Relaxed point defects in Ba3CuZrScO7 (P4/nmm)

Each is one defect in a periodic cell, named by the atoms that it adds and removes. Nearby atoms may have rearranged, and its site needn't be the most stable one. Unless it was free, the lattice is the bulk crystal's, which may come from another functional.

O in place of one Zr atom (Ba24Cu8O57Sc8Zr7, charge -4), loosely relaxed in r2SCAN:
104
Lattice="11.8009 0 0 0 11.8009 0 0 0 12.1531" pbc="T T T"
Cu 10.236 4.493 0.014
Cu 7.381 7.381 0.046
Cu 4.491 10.235 0.015
Cu 7.325 1.469 0.065
Cu 4.454 4.464 0.064
Cu 1.467 7.329 0.066
O 2.865 2.867 0.432
O 10.127 10.128 1.723
O 10.205 4.486 1.788
O 7.359 7.362 1.842
O 4.486 10.205 1.789
O 7.296 1.482 1.85
O 4.619 4.623 1.878
O 1.48 7.297 1.851
Ba 10.22 1.634 2.124
Ba 10.326 7.336 2.146
Ba 1.632 10.223 2.122
Ba 7.335 10.329 2.146
Ba 7.3 4.436 2.175
Ba 4.435 7.303 2.175
O 0.709 0.713 2.328
Ba 4.149 1.469 2.269
Ba 1.469 4.153 2.27
O 0.032 0.037 3.492
O 8.883 0.044 3.909
O 0.05 8.892 3.908
Sc 10.319 10.32 3.858
O 5.893 2.933 4.015
O 3.027 3.026 3.964
O 8.747 3.002 3.989
O 11.622 3.037 3.974
Sc 4.418 4.419 4.023
Sc 10.281 4.443 4.04
O 2.926 5.889 4.017
O 8.828 5.95 3.968
O 11.732 5.967 4.012
O 3.007 8.743 3.989
O 5.958 8.84 3.971
O 8.873 8.866 3.978
Sc 4.44 10.284 4.039
O 3.03 11.62 3.972
O 5.957 11.742 4.01
Zr 7.334 1.476 4.073
O 5.922 5.933 4.1
Zr 1.474 7.335 4.073
Zr 7.38 7.383 4.095
Ba 4.12 1.457 5.939
Ba 10.583 1.513 5.907
Ba 1.457 4.123 5.939
Ba 1.511 10.582 5.913
O 10.41 10.411 5.986
O 7.381 1.463 6.106
Ba 7.345 4.393 6.121
O 10.278 4.44 6.149
Ba 4.391 7.345 6.123
O 1.461 7.387 6.105
O 7.404 7.404 6.123
Ba 10.354 7.363 6.087
O 4.437 10.282 6.15
Ba 7.362 10.357 6.085
O 4.381 4.38 6.171
O 1.469 1.471 6.341
Zr 10.341 10.342 8.031
Sc 7.365 1.469 8.138
Sc 1.468 7.367 8.138
Zr 4.395 4.397 8.189
Zr 10.326 4.412 8.168
O 5.893 5.892 8.226
Sc 7.372 7.374 8.174
O 11.758 8.824 8.224
O 8.853 8.858 8.174
Zr 4.41 10.328 8.17
O 8.826 11.764 8.221
O 11.755 11.753 8.161
Sc 1.439 1.44 8.291
O 5.899 2.954 8.289
O 8.822 2.967 8.285
O 2.953 5.903 8.286
O 8.843 5.902 8.271
O 11.768 5.916 8.273
O 2.963 8.827 8.284
O 5.898 8.843 8.269
O 5.917 11.767 8.273
O 11.777 2.969 8.366
O 2.971 11.783 8.37
O 2.937 2.94 8.496
Ba 10.242 1.415 10.047
Ba 10.309 7.396 10.024
Ba 1.413 10.245 10.045
Ba 7.395 10.31 10.023
Ba 4.517 1.488 10.128
Ba 7.344 4.444 10.069
Ba 1.487 4.52 10.126
Ba 4.441 7.346 10.066
O 10.289 10.292 10.313
O 0.949 0.95 10.428
O 7.339 1.439 10.434
O 4.516 4.521 10.382
O 10.281 4.488 10.39
O 1.439 7.341 10.435
O 7.397 7.399 10.411
O 4.488 10.281 10.391
Cu 1.771 1.774 11.737
Cu 10.236 10.237 12.107

O in place of one Zr atom (Ba24Cu8O57Sc8Zr7, charge -6), loosely relaxed in r2SCAN:
104
Lattice="11.8009 0 0 0 11.8009 0 0 0 12.1531" pbc="T T T"
Cu 10.277 4.431 0.02
Cu 4.451 4.459 0.04
Cu 4.433 10.284 0.02
Cu 10.302 10.305 0.029
Cu 7.37 1.466 0.07
Cu 1.469 7.37 0.07
Cu 7.367 7.363 0.061
O 1.279 1.301 1.695
O 10.223 4.496 1.79
O 7.331 7.328 1.849
O 4.502 10.237 1.789
O 10.247 10.256 1.804
O 7.384 1.445 1.852
O 4.619 4.63 1.868
O 1.451 7.403 1.852
Ba 4.069 1.511 2.149
Ba 1.509 4.046 2.145
Ba 7.334 4.414 2.159
Ba 4.412 7.335 2.159
Ba 10.334 7.362 2.165
Ba 7.357 10.339 2.168
Ba 10.548 1.42 2.289
Ba 1.422 10.566 2.29
O 3.042 3.046 3.924
O 8.807 8.814 3.89
O 5.92 2.95 3.971
O 8.795 2.958 3.987
O 11.683 3.039 3.976
Sc 4.434 4.436 3.989
Sc 10.31 4.42 3.995
O 2.958 5.93 3.984
O 8.823 5.92 3.98
O 11.762 5.934 3.982
Zr 1.468 7.354 4.047
O 2.955 8.802 3.988
O 5.914 8.817 3.971
O 11.755 8.789 3.999
Sc 4.419 10.31 3.997
Sc 10.279 10.28 4.045
O 3.041 11.687 3.978
O 5.936 11.757 3.991
O 8.788 11.76 4.002
Zr 7.35 1.468 4.054
O 5.929 5.919 4.118
Zr 7.37 7.371 4.103
O 11.66 11.658 4.074
Ba 4.141 1.472 5.881
Ba 10.595 1.476 5.926
Ba 1.471 4.147 5.884
Ba 1.478 10.591 5.93
O 7.353 1.482 6.113
O 4.4 4.392 6.136
Ba 7.364 4.372 6.101
O 10.276 4.446 6.135
Ba 10.373 7.334 6.105
O 1.474 7.359 6.111
Ba 4.371 7.364 6.097
O 7.458 7.463 6.14
O 10.184 10.18 6.14
O 4.45 10.267 6.135
Ba 7.334 10.373 6.107
O 1.496 1.499 6.264
Zr 10.306 10.305 8.14
Sc 1.466 1.463 8.204
Sc 7.347 1.47 8.169
Zr 4.415 4.413 8.158
Zr 10.338 4.406 8.152
O 5.908 5.906 8.163
Sc 1.471 7.347 8.163
Sc 7.376 7.376 8.2
Zr 4.409 10.337 8.153
O 11.75 11.749 8.164
O 5.907 2.963 8.293
O 8.83 2.961 8.297
O 11.773 2.959 8.285
O 2.964 5.905 8.283
O 8.845 5.891 8.295
O 11.75 5.923 8.282
O 2.964 8.825 8.297
O 5.893 8.843 8.301
O 11.764 8.819 8.295
O 5.928 11.744 8.278
O 2.96 11.767 8.273
O 8.819 11.761 8.292
O 2.963 2.96 8.373
O 8.839 8.839 8.384
Ba 10.336 1.442 10.047
Ba 1.446 10.333 10.045
Ba 7.334 4.427 10.072
Ba 4.425 7.331 10.069
Ba 10.338 7.348 10.068
Ba 7.35 10.337 10.069
Ba 4.321 1.556 10.196
Ba 1.558 4.33 10.188
O 1.316 1.294 10.285
O 4.566 4.576 10.334
O 7.349 1.461 10.441
O 10.329 4.416 10.391
O 1.467 7.329 10.442
O 7.344 7.338 10.433
O 4.413 10.328 10.391
O 10.346 10.344 10.391
Cu 1.363 1.36 12.081
O 2.983 2.943 12.138

O in place of one Zr atom (Ba24Cu8O57Sc8Zr7, charge -1, atomic moments summing to 0.9 μB), loosely relaxed in r2SCAN:
104
Lattice="11.8009 0 0 0 11.8009 0 0 0 12.1531" pbc="T T T"
Cu 7.361 1.473 0.004
Cu 10.337 4.405 0.032
Cu 1.466 7.372 0.018
Cu 7.431 7.377 0.004
Cu 10.338 10.34 0.032
O 1.344 1.476 1.563
O 4.442 10.276 1.749
O 7.42 1.473 1.789
O 10.389 4.33 1.822
O 4.443 4.466 1.752
O 1.451 7.374 1.805
O 7.477 7.372 1.791
O 10.39 10.414 1.821
Ba 10.288 1.471 2.014
Ba 7.333 4.388 2.099
Ba 4.411 7.372 2.103
Ba 10.393 7.37 2.107
Ba 7.332 10.356 2.095
Ba 1.531 4.211 2.191
Ba 1.532 10.533 2.19
Ba 4.099 1.469 2.285
O 8.855 2.946 3.926
O 5.926 2.956 3.918
O 0.05 5.812 3.926
O 5.977 5.91 3.893
O 8.906 5.903 3.929
O 2.994 5.961 3.935
O 2.994 8.781 3.931
O 5.977 8.832 3.889
O 8.906 8.841 3.927
O 0.047 8.929 3.928
O 5.928 11.786 3.915
O 8.853 11.797 3.93
O 11.751 0.305 4
Zr 7.345 1.472 4.015
O 11.751 2.637 3.997
O 2.99 3.093 3.986
Sc 4.429 4.439 3.984
Sc 10.262 4.454 3.993
Zr 1.5 7.372 4.005
Zr 7.385 7.372 4.016
Sc 4.43 10.304 3.984
Sc 10.263 10.291 3.991
O 2.989 11.649 3.985
O 0.766 1.474 4.114
Ba 4.157 1.469 5.912
Ba 1.524 4.287 5.999
Ba 1.524 10.46 6
O 7.378 1.473 6.06
Ba 10.294 1.469 6.137
Ba 7.341 4.4 6.088
O 10.371 4.377 6.074
O 4.498 4.484 6.085
O 1.446 7.371 6.053
Ba 4.412 7.371 6.071
O 7.391 7.372 6.054
Ba 10.365 7.372 6.098
O 4.5 10.255 6.082
Ba 7.34 10.342 6.086
O 10.368 10.361 6.072
O 1.373 1.474 6.193
Sc 7.345 1.472 8.142
Zr 4.43 4.42 8.105
Zr 10.335 4.422 8.122
Sc 1.478 7.372 8.129
Zr 4.43 10.324 8.101
Zr 10.335 10.321 8.119
Sc 1.457 1.471 8.188
O 2.956 2.973 8.167
O 5.908 2.966 8.234
O 8.852 2.954 8.228
O 2.959 5.899 8.213
O 5.909 5.899 8.246
O 8.863 5.891 8.195
O 11.787 5.898 8.239
Sc 7.38 7.372 8.153
O 2.959 8.844 8.217
O 5.91 8.844 8.241
O 11.787 8.846 8.235
O 8.862 8.853 8.201
O 2.957 11.771 8.152
O 5.908 11.778 8.235
O 8.851 11.789 8.222
O 11.77 2.958 8.307
O 11.768 11.785 8.302
Ba 4.418 1.468 10.001
Ba 10.28 1.47 10.031
Ba 1.487 4.444 10.023
Ba 7.376 4.424 10.025
Ba 4.422 7.373 10.016
Ba 10.33 7.372 10.031
Ba 1.491 10.305 10.02
Ba 7.375 10.321 10.025
O 1.594 1.453 10.23
O 4.406 4.415 10.339
O 4.406 10.331 10.336
O 7.37 1.471 10.375
O 10.286 4.458 10.391
O 1.485 7.371 10.385
O 7.399 7.374 10.378
O 10.288 10.29 10.39
Cu 1.422 1.472 11.979
Cu 4.426 4.434 12.128
Cu 4.424 10.31 12.126

O in place of one Zr atom (Ba24Cu8O57Sc8Zr7, charge -3, atomic moments summing to 0.9 μB), loosely relaxed in r2SCAN:
104
Lattice="11.8009 0 0 0 11.8009 0 0 0 12.1531" pbc="T T T"
Cu 10.237 4.489 0.012
Cu 7.378 7.379 0.045
Cu 4.486 10.238 0.012
Cu 7.323 1.47 0.062
Cu 4.251 4.258 0.099
Cu 1.469 7.329 0.062
O 2.935 2.939 0.509
O 10.128 10.13 1.727
O 7.291 1.48 1.846
O 10.206 4.475 1.787
O 4.657 4.66 1.827
O 1.479 7.294 1.846
O 7.362 7.365 1.838
O 4.473 10.208 1.787
Ba 10.208 1.621 2.119
Ba 10.321 7.338 2.139
Ba 1.619 10.21 2.119
Ba 7.337 10.323 2.14
Ba 7.332 4.433 2.177
Ba 4.432 7.334 2.176
O 0.709 0.711 2.309
Ba 4.17 1.41 2.319
Ba 1.408 4.172 2.32
O 0.039 0.042 3.474
O 8.881 0.043 3.908
O 3.028 3.029 3.937
O 0.043 8.884 3.908
Sc 10.317 10.319 3.856
O 5.883 2.928 3.999
O 8.736 3.004 3.985
O 11.611 3.029 3.984
Sc 4.415 4.417 4.032
Sc 10.269 4.439 4.045
O 2.925 5.883 3.999
O 8.826 5.949 3.96
O 11.733 5.955 4.003
O 3.004 8.736 3.985
O 5.949 8.831 3.962
O 8.866 8.866 3.993
Sc 4.437 10.272 4.045
O 3.026 11.612 3.984
O 5.95 11.737 4.003
Zr 7.331 1.47 4.071
O 5.918 5.922 4.064
Zr 1.469 7.333 4.071
Zr 7.377 7.379 4.091
Ba 4.127 1.447 5.94
Ba 10.578 1.513 5.911
Ba 1.445 4.129 5.94
Ba 1.511 10.579 5.912
O 10.427 10.429 5.988
O 7.376 1.464 6.102
Ba 7.348 4.39 6.115
O 10.269 4.444 6.145
Ba 4.388 7.35 6.115
O 1.462 7.378 6.102
O 7.374 7.376 6.121
Ba 10.35 7.369 6.081
O 4.443 10.271 6.145
Ba 7.367 10.352 6.081
O 4.379 4.381 6.174
O 1.48 1.481 6.351
Zr 10.344 10.345 8.032
Sc 7.378 1.467 8.129
Sc 1.466 7.38 8.128
Zr 4.394 4.396 8.187
Zr 10.318 4.413 8.158
Sc 7.369 7.371 8.174
O 11.764 8.833 8.218
O 8.854 8.856 8.157
Zr 4.412 10.32 8.158
O 8.833 11.767 8.218
O 11.763 11.764 8.207
Sc 1.448 1.45 8.294
O 5.899 2.956 8.297
O 8.825 2.967 8.283
O 2.954 5.902 8.297
O 5.882 5.883 8.271
O 8.833 5.895 8.27
O 11.76 5.924 8.262
O 2.965 8.827 8.283
O 5.893 8.835 8.269
O 5.923 11.761 8.262
O 11.783 2.979 8.365
O 2.978 11.785 8.366
O 2.948 2.95 8.531
Ba 10.253 1.416 10.048
Ba 10.302 7.41 10.021
Ba 1.413 10.255 10.048
Ba 7.408 10.304 10.021
Ba 4.569 1.43 10.08
Ba 7.373 4.435 10.062
Ba 1.428 4.573 10.08
Ba 4.433 7.374 10.061
O 10.288 10.289 10.316
O 7.356 1.437 10.43
O 10.282 4.495 10.386
O 1.436 7.359 10.43
O 7.398 7.399 10.412
O 4.493 10.283 10.386
O 0.997 1 10.498
O 4.522 4.525 10.467
Cu 1.897 1.903 11.68
Cu 10.236 10.237 12.11

O in place of one Zr atom (Ba24Cu8O57Sc8Zr7, charge -5, atomic moments summing to 0.9 μB), relaxed in r2SCAN:
104
Lattice="11.8009 0 0 0 11.8009 0 0 0 12.1531" pbc="T T T"
Cu 4.362 4.364 0.036
Cu 10.289 4.428 0.024
Cu 4.428 10.291 0.023
Cu 10.31 10.31 0.027
Cu 7.373 1.469 0.07
Cu 1.469 7.372 0.069
Cu 7.366 7.365 0.06
O 1.314 1.319 1.666
O 10.236 4.484 1.795
O 4.589 4.591 1.83
O 7.338 7.336 1.843
O 4.484 10.24 1.794
O 10.257 10.259 1.799
O 7.378 1.455 1.852
O 1.456 7.379 1.852
Ba 4.096 1.49 2.207
Ba 1.489 4.094 2.206
Ba 7.349 4.401 2.164
Ba 4.401 7.349 2.164
Ba 10.337 7.356 2.167
Ba 7.357 10.338 2.167
Ba 10.547 1.436 2.293
Ba 1.436 10.55 2.293
O 3.043 3.046 3.941
O 8.808 8.812 3.907
O 5.92 2.953 3.974
O 8.797 2.958 3.985
O 11.682 3.037 3.987
Sc 4.433 4.433 4.003
Sc 10.306 4.422 4.007
O 2.957 5.923 3.978
O 8.817 5.915 3.974
O 11.765 5.927 3.982
O 2.955 8.8 3.984
O 5.911 8.813 3.97
O 11.762 8.792 3.989
Sc 4.423 10.305 4.007
Sc 10.283 10.283 4.033
O 3.039 11.683 3.988
O 5.93 11.762 3.984
O 8.795 11.764 3.991
Zr 7.354 1.465 4.054
O 5.921 5.917 4.066
Zr 1.466 7.354 4.052
Zr 7.369 7.369 4.099
O 11.667 11.665 4.05
Ba 4.143 1.469 5.901
Ba 10.592 1.468 5.934
Ba 1.469 4.143 5.901
Ba 1.469 10.591 5.935
O 7.358 1.474 6.111
O 4.412 4.409 6.135
Ba 7.365 4.372 6.101
O 10.269 4.45 6.136
Ba 10.364 7.343 6.099
O 1.472 7.36 6.11
Ba 4.372 7.364 6.1
O 7.429 7.431 6.138
O 10.204 10.202 6.136
O 4.453 10.265 6.135
Ba 7.344 10.364 6.099
O 1.492 1.493 6.271
Zr 10.33 4.408 8.149
Zr 4.409 10.33 8.148
Zr 10.309 10.308 8.137
Sc 1.463 1.463 8.205
Sc 7.354 1.467 8.158
Zr 4.415 4.414 8.151
O 5.901 5.9 8.205
Sc 1.468 7.354 8.157
Sc 7.372 7.372 8.203
O 11.755 11.755 8.193
O 5.904 2.961 8.292
O 8.828 2.961 8.297
O 11.772 2.963 8.285
O 2.961 5.903 8.289
O 8.842 5.891 8.299
O 11.752 5.92 8.283
O 2.962 8.826 8.296
O 5.892 8.842 8.301
O 11.764 8.821 8.293
O 2.964 11.771 8.279
O 5.921 11.751 8.283
O 8.821 11.763 8.292
O 2.962 2.962 8.372
O 8.84 8.838 8.367
Ba 10.318 1.451 10.039
Ba 1.452 10.317 10.038
Ba 4.375 1.515 10.132
Ba 1.517 4.378 10.132
Ba 7.348 4.415 10.067
Ba 4.415 7.347 10.067
Ba 10.336 7.352 10.072
Ba 7.354 10.335 10.072
O 1.314 1.304 10.302
O 7.356 1.462 10.44
O 10.326 4.414 10.393
O 4.543 4.545 10.362
O 1.465 7.349 10.44
O 7.34 7.337 10.435
O 4.412 10.326 10.392
O 10.347 10.347 10.393
Cu 1.493 1.49 12.071
O 2.928 2.927 12.132

Ba in place of one O atom (Ba25Cu8O55Sc8Zr8, charge +2), loosely relaxed in r2SCAN:
104
Lattice="11.8009 0 0 0 11.8009 0 0 0 12.1531" pbc="T T T"
Cu 7.361 1.466 0.036
Cu 10.343 4.33 0
Cu 1.465 7.36 0.036
Cu 7.355 7.354 0.031
Cu 4.334 10.341 0
Cu 3.025 3.03 0.282
Ba 1.017 1.022 0.373
O 10.228 10.229 1.746
O 7.345 1.462 1.841
O 10.289 4.401 1.778
O 4.611 4.612 1.786
O 1.462 7.345 1.841
O 7.358 7.358 1.829
O 4.402 10.288 1.779
Ba 7.354 4.45 2.148
Ba 4.45 7.355 2.148
Ba 10.277 7.361 2.128
Ba 7.361 10.276 2.128
Ba 4.616 1.395 2.19
Ba 10.026 1.516 2.204
Ba 1.395 4.616 2.193
Ba 1.519 10.025 2.208
O 0.054 0.054 3.548
O 2.891 2.891 3.712
O 2.894 0.012 3.761
O 0.012 2.892 3.762
O 8.846 8.846 3.933
O 8.846 0.015 3.971
O 5.875 2.915 3.982
O 8.811 2.931 3.997
Sc 4.4 4.399 3.992
Sc 10.303 4.414 4.02
O 2.916 5.875 3.982
O 5.893 5.892 4.025
O 8.84 5.889 3.954
O 11.759 5.911 3.994
O 0.015 8.845 3.972
O 2.932 8.81 3.998
O 5.889 8.839 3.955
Sc 4.414 10.302 4.021
Sc 10.324 10.324 3.955
O 5.91 11.759 3.994
Zr 1.462 1.462 4.145
Zr 7.332 1.457 4.134
Zr 1.457 7.332 4.133
Zr 7.364 7.363 4.065
O 10.355 10.356 6.044
O 7.332 1.45 6.128
O 1.451 1.451 6.076
Ba 10.254 1.468 6.148
O 4.339 4.338 6.091
Ba 7.342 4.435 6.11
O 10.341 4.38 6.088
O 1.45 7.331 6.127
Ba 4.436 7.341 6.111
O 7.39 7.39 6.091
Ba 10.29 7.362 6.102
Ba 1.469 10.254 6.144
O 4.381 10.34 6.088
Ba 7.363 10.29 6.103
Ba 4.436 1.458 6.163
Ba 1.459 4.436 6.161
Zr 4.411 4.411 8.148
Zr 10.308 4.407 8.138
Zr 4.408 10.308 8.138
Zr 10.311 10.312 8.097
O 11.769 11.769 8.138
Sc 1.438 1.437 8.213
Sc 7.338 1.457 8.212
O 5.867 2.927 8.239
O 8.831 2.931 8.214
O 11.776 2.934 8.203
O 2.927 5.866 8.239
O 5.884 5.884 8.156
O 8.844 5.878 8.238
Sc 1.457 7.338 8.211
Sc 7.364 7.364 8.182
O 2.93 8.832 8.213
O 5.878 8.843 8.237
O 8.845 8.844 8.222
O 11.779 8.83 8.212
O 2.934 11.775 8.202
O 8.831 11.779 8.214
O 2.929 2.931 8.308
O 11.77 5.878 8.253
O 5.879 11.769 8.253
Ba 4.418 1.434 10.037
Ba 10.216 1.447 9.97
Ba 1.435 4.419 10.039
Ba 7.367 4.429 10.047
Ba 4.429 7.367 10.045
Ba 10.29 7.368 10.048
Ba 1.448 10.216 9.972
Ba 7.368 10.29 10.046
O 1.287 1.283 10.302
O 4.549 4.55 10.347
O 10.347 10.344 10.333
O 7.36 1.45 10.408
O 10.326 4.353 10.366
O 1.45 7.36 10.407
O 7.363 7.362 10.397
O 4.354 10.326 10.366
Cu 4.65 4.651 12.136
Cu 10.324 10.324 12.126

Ba in place of one O atom (Ba25Cu8O55Sc8Zr8, charge +4), loosely relaxed in r2SCAN:
104
Lattice="11.8009 0 0 0 11.8009 0 0 0 12.1531" pbc="T T T"
Cu 10.234 4.376 0.026
Cu 7.296 7.296 0.029
Cu 4.377 10.235 0.026
Cu 7.383 1.453 0.061
Cu 4.336 4.336 0.086
Cu 1.454 7.382 0.062
O 11.722 11.724 0.636
Ba 1.574 1.577 0.701
O 10.24 4.412 1.798
O 7.32 7.32 1.822
O 4.413 10.241 1.798
O 7.339 1.47 1.857
O 4.373 4.374 1.863
O 1.47 7.337 1.859
Ba 4.65 1.471 2.231
Ba 10.103 1.476 2.162
Ba 7.321 4.407 2.161
Ba 1.472 4.646 2.227
Ba 10.26 7.243 2.151
Ba 4.408 7.322 2.161
Ba 1.478 10.102 2.161
Ba 7.242 10.26 2.152
O 2.842 0.042 3.674
O 0.042 2.842 3.673
O 2.853 2.852 3.804
O 8.852 8.852 3.845
O 11.779 11.778 3.803
O 11.724 8.833 3.867
O 8.833 11.724 3.867
O 5.882 2.891 4.028
O 8.815 2.903 4.039
Sc 4.376 4.376 4.031
Sc 10.303 4.364 4.007
O 2.89 5.881 4.027
O 5.865 5.865 3.973
O 8.831 5.863 3.966
O 11.771 5.869 3.972
Zr 7.347 7.346 4.041
O 2.904 8.814 4.039
O 5.864 8.83 3.966
Sc 4.365 10.303 4.006
O 5.87 11.771 3.974
Zr 7.371 1.421 4.124
Zr 1.421 7.37 4.125
Sc 10.312 10.312 4.227
Zr 1.421 1.42 4.262
O 7.381 1.369 6.123
O 4.342 4.342 6.115
O 10.377 4.313 6.08
Ba 7.323 4.402 6.089
Ba 4.402 7.322 6.089
O 7.341 7.341 6.063
Ba 10.253 7.322 6.135
O 1.369 7.381 6.124
Ba 7.323 10.252 6.135
O 4.314 10.376 6.079
O 1.398 1.398 6.207
Ba 4.445 1.44 6.207
Ba 10.255 1.449 6.21
Ba 1.44 4.444 6.207
Ba 1.448 10.254 6.212
O 10.376 10.375 6.181
Zr 4.378 4.378 8.135
Zr 10.247 4.384 8.101
Zr 4.384 10.247 8.1
Sc 7.38 1.422 8.187
O 8.811 2.916 8.216
O 5.835 5.835 8.25
O 8.783 5.835 8.182
O 11.682 5.924 8.214
Sc 7.32 7.32 8.155
Sc 1.422 7.38 8.188
O 2.917 8.81 8.216
O 5.835 8.782 8.182
O 8.81 8.81 8.151
O 5.925 11.681 8.214
O 2.923 2.923 8.298
O 5.836 2.865 8.276
O 11.757 2.95 8.328
O 2.866 5.837 8.275
O 11.794 8.875 8.279
Zr 10.29 10.289 8.264
O 2.951 11.756 8.328
O 8.875 11.794 8.278
Sc 1.462 1.462 8.354
O 11.771 11.772 8.559
Ba 4.787 1.064 10.134
Ba 10.224 1.536 10.109
Ba 7.321 4.392 10.054
Ba 1.066 4.787 10.134
Ba 4.393 7.32 10.054
Ba 10.167 7.341 10.072
Ba 1.535 10.225 10.109
Ba 7.341 10.166 10.072
O 7.426 1.414 10.428
O 4.387 4.387 10.436
O 10.193 4.411 10.384
O 7.317 7.316 10.39
O 1.416 7.425 10.429
O 9.951 9.953 10.399
O 4.412 10.193 10.383
O 1.717 1.717 10.517
Cu 3.046 3.049 10.456
Cu 10.668 10.67 11.84

Ba in place of one O atom (Ba25Cu8O55Sc8Zr8, charge +3, atomic moments summing to 0.4 μB), loosely relaxed in r2SCAN:
104
Lattice="11.8009 0 0 0 11.8009 0 0 0 12.1531" pbc="T T T"
Cu 10.222 4.415 0.048
Cu 7.299 7.298 0.034
Cu 4.415 10.222 0.048
Cu 7.384 1.449 0.064
Cu 4.332 4.332 0.07
Cu 1.45 7.383 0.064
Ba 1.571 1.572 0.608
O 11.678 11.678 0.645
O 4.371 4.371 1.847
O 10.184 4.47 1.836
O 7.326 7.326 1.83
O 4.47 10.185 1.835
O 7.34 1.471 1.859
O 1.471 7.34 1.859
Ba 4.623 1.436 2.22
Ba 10.128 1.51 2.15
Ba 7.327 4.409 2.165
Ba 1.436 4.624 2.22
Ba 10.26 7.245 2.154
Ba 4.41 7.327 2.164
Ba 1.51 10.129 2.151
Ba 7.246 10.26 2.154
O 2.858 0.025 3.74
O 0.025 2.858 3.739
O 2.848 2.847 3.794
O 11.785 11.785 3.787
O 11.733 8.842 3.868
O 8.856 8.856 3.856
O 8.842 11.733 3.868
O 5.881 2.891 4.029
O 8.808 2.911 4.047
Sc 4.373 4.372 4.01
Sc 10.291 4.378 4.014
O 2.891 5.88 4.029
O 5.865 5.865 3.968
O 8.825 5.876 4.001
O 11.764 5.88 3.982
O 2.911 8.808 4.047
O 5.876 8.825 4
Sc 4.378 10.291 4.014
O 5.88 11.764 3.982
Zr 7.37 1.424 4.118
Zr 7.346 7.346 4.051
Zr 1.425 7.37 4.118
Sc 10.32 10.32 4.221
Zr 1.419 1.419 4.259
O 7.381 1.369 6.124
O 10.361 4.328 6.092
O 4.354 4.354 6.096
Ba 7.32 4.401 6.084
Ba 4.401 7.32 6.084
O 7.34 7.341 6.072
Ba 10.258 7.324 6.138
O 1.369 7.381 6.124
Ba 7.324 10.257 6.139
O 4.329 10.36 6.091
O 1.387 1.388 6.197
Ba 4.447 1.433 6.204
Ba 10.249 1.462 6.208
Ba 1.433 4.447 6.204
Ba 1.462 10.249 6.208
O 10.387 10.387 6.177
Zr 4.378 4.378 8.115
Zr 10.241 4.388 8.11
O 8.811 8.81 8.136
Zr 4.388 10.24 8.109
Sc 7.375 1.419 8.195
O 2.925 2.926 8.214
O 8.806 2.917 8.223
O 5.838 5.837 8.237
O 8.777 5.838 8.184
O 11.677 5.925 8.219
Sc 7.321 7.32 8.154
Sc 1.42 7.375 8.195
O 2.917 8.806 8.222
O 5.839 8.777 8.184
O 5.925 11.676 8.219
Sc 1.464 1.464 8.337
O 5.837 2.868 8.27
O 11.749 2.951 8.319
O 2.868 5.837 8.269
O 11.795 8.876 8.278
Zr 10.293 10.293 8.26
O 2.952 11.748 8.317
O 8.876 11.795 8.277
O 11.772 11.772 8.565
Ba 10.238 1.545 10.129
Ba 7.318 4.394 10.059
Ba 4.394 7.317 10.059
Ba 10.165 7.34 10.071
Ba 1.546 10.239 10.129
Ba 7.34 10.163 10.071
Ba 4.767 1.037 10.166
Ba 1.039 4.767 10.165
O 7.421 1.41 10.43
O 1.742 1.738 10.429
Cu 3.068 3.068 10.395
O 4.399 4.4 10.417
O 10.172 4.429 10.387
O 7.318 7.316 10.393
O 1.412 7.421 10.43
O 9.936 9.936 10.379
O 4.429 10.172 10.387
Cu 10.634 10.634 11.837
